Relaxed crystal structures

BaSn2 (P63/mmc), relaxed in r2SCAN:
{"group": "P6_3/mmc", "cell": {"a": 4.688, "c": 11.409}, "sites": [["Ba", "2b", 0, 0, 0.25], ["Sn", "4f", "1/3", "2/3", 0.0495]]}

CaSi2 (P63/mmc), relaxed in r2SCAN:
{"group": "P6_3/mmc", "cell": {"a": 3.912, "c": 9.577}, "sites": [["Ca", "2b", 0, 0, 0.25], ["Si", "4f", "1/3", "2/3", 0.0361]]}

BaSi2 (P63/mmc), relaxed in r2SCAN:
{"group": "P6_3/mmc", "cell": {"a": 4.04, "c": 10.729}, "sites": [["Ba", "2b", 0, 0, 0.25], ["Si", "4f", "1/3", "2/3", 0.0305]]}

KSi2 (P63/mmc), relaxed in r2SCAN:
{"group": "P6_3/mmc", "cell": {"a": 3.939, "c": 11.329}, "sites": [["K", "2b", 0, 0, 0.25], ["Si", "4f", "1/3", "2/3", 0.0258]]}

TlBi2 (P63/mmc), relaxed in r2SCAN:
{"group": "P6_3/mmc", "cell": {"a": 4.405, "c": 12.565}, "sites": [["Tl", "2b", 0, 0, 0.25], ["Bi", "4f", "1/3", "2/3", 0.0717]]}

CsSn2 (P63/mmc), relaxed in r2SCAN:
{"group": "P6_3/mmc", "cell": {"a": 4.721, "c": 13.093}, "sites": [["Cs", "2b", 0, 0, 0.25], ["Sn", "4f", "1/3", "2/3", 0.0358]]}

RbSn2 (P63/mmc), relaxed in r2SCAN:
{"group": "P6_3/mmc", "cell": {"a": 4.704, "c": 12.223}, "sites": [["Rb", "2b", 0, 0, 0.25], ["Sn", "4f", "1/3", "2/3", 0.0397]]}

CsPb2 (P63/mmc), relaxed in r2SCAN:
{"group": "P6_3/mmc", "cell": {"a": 4.971, "c": 12.696}, "sites": [["Cs", "2b", 0, 0, 0.25], ["Pb", "4f", "1/3", "2/3", 0.0413]]}

CsGe2 (P63/mmc), relaxed in r2SCAN:
{"group": "P6_3/mmc", "cell": {"a": 4.134, "c": 12.708}, "sites": [["Cs", "2b", 0, 0, 0.25], ["Ge", "4f", "1/3", "2/3", 0.0296]]}

RbGe2 (P63/mmc), relaxed in r2SCAN:
{"group": "P6_3/mmc", "cell": {"a": 4.13, "c": 11.922}, "sites": [["Rb", "2b", 0, 0, 0.25], ["Ge", "4f", "1/3", "2/3", 0.032]]}
